Relaxed point defects in BaC9Ta10 (P4/mmm)

Each is one defect in a periodic cell, named by the atoms that it adds and removes. Nearby atoms may have rearranged, and its site needn't be the most stable one. Unless it was free, the lattice is the bulk crystal's, which may come from another functional.

One interstitial He atom (Ba4C36HeTa40), relaxed in r2SCAN with the lattice free:
81
Lattice="8.8399 0 0 8.8399 8.8399 -0.0033 -22.0998 -22.1046 14.9794" pbc="T T T"
He 2.224 2.185 0.022
Ba 4.44 4.399 0.012
Ba 8.848 4.399 0.012
Ba 8.849 8.806 0.011
Ba 13.279 8.806 0.011
C -2.196 -2.243 3.042
C 2.224 -2.243 3.049
C 0.014 -0.033 2.968
C 4.434 -0.033 2.968
C 2.224 2.178 3.029
C 6.644 2.178 3.048
C 4.435 4.388 2.966
C 8.853 4.388 2.966
Ta -2.196 -4.452 3.184
Ta 2.224 -4.45 3.184
Ta 0.014 -2.242 3.183
Ta 4.434 -2.242 3.183
Ta 2.224 -0.035 3.183
Ta 6.644 -0.033 3.182
Ta 4.437 2.178 3.182
Ta 8.852 2.178 3.182
Ta -6.616 -6.661 5.32
C -4.406 -6.661 5.259
Ta -2.196 -6.662 5.329
C 0.014 -6.661 5.259
C -2.196 -4.451 5.26
C 2.224 -4.451 5.258
Ta -2.196 -2.241 5.324
C 0.014 -2.242 5.259
Ta 2.224 -2.242 5.328
C 4.434 -2.242 5.259
C 2.224 -0.031 5.256
C 6.644 -0.032 5.259
Ta -4.405 -4.451 5.366
Ta 0.013 -4.451 5.366
Ta 0.013 -0.032 5.364
Ta 4.435 -0.032 5.364
C -8.826 -8.87 7.503
Ta -6.616 -8.87 7.502
C -4.406 -8.87 7.503
Ta -2.196 -8.871 7.503
Ta -4.406 -6.661 7.501
Ta 0.015 -6.661 7.501
C -4.406 -4.451 7.501
Ta -2.196 -4.45 7.502
C 0.014 -4.451 7.501
Ta 2.224 -4.451 7.501
Ta 0.014 -2.241 7.501
Ta 4.434 -2.241 7.501
Ta -13.247 -13.29 9.64
Ta -8.825 -13.29 9.64
Ta -8.825 -8.869 9.639
Ta -4.407 -8.869 9.639
C -11.036 -13.289 9.747
C -6.616 -13.29 9.745
Ta -11.036 -11.079 9.685
C -8.826 -11.08 9.746
Ta -6.616 -11.079 9.677
C -4.406 -11.08 9.746
C -6.616 -8.869 9.744
C -2.196 -8.869 9.746
Ta -6.616 -6.66 9.679
C -4.406 -6.66 9.743
Ta -2.196 -6.66 9.675
C 0.014 -6.66 9.743
Ta -13.246 -15.499 11.823
Ta -8.826 -15.499 11.823
Ta -11.036 -13.291 11.82
Ta -6.616 -13.289 11.822
Ta -8.823 -11.079 11.82
Ta -4.408 -11.079 11.82
Ta -6.616 -8.868 11.821
Ta -2.196 -8.866 11.819
C -17.665 -17.708 12.037
C -13.246 -17.708 12.038
C -15.456 -15.498 11.963
C -11.036 -15.498 11.956
C -13.246 -13.289 12.036
C -8.826 -13.289 12.036
C -11.036 -11.079 11.972
C -6.616 -11.079 11.954
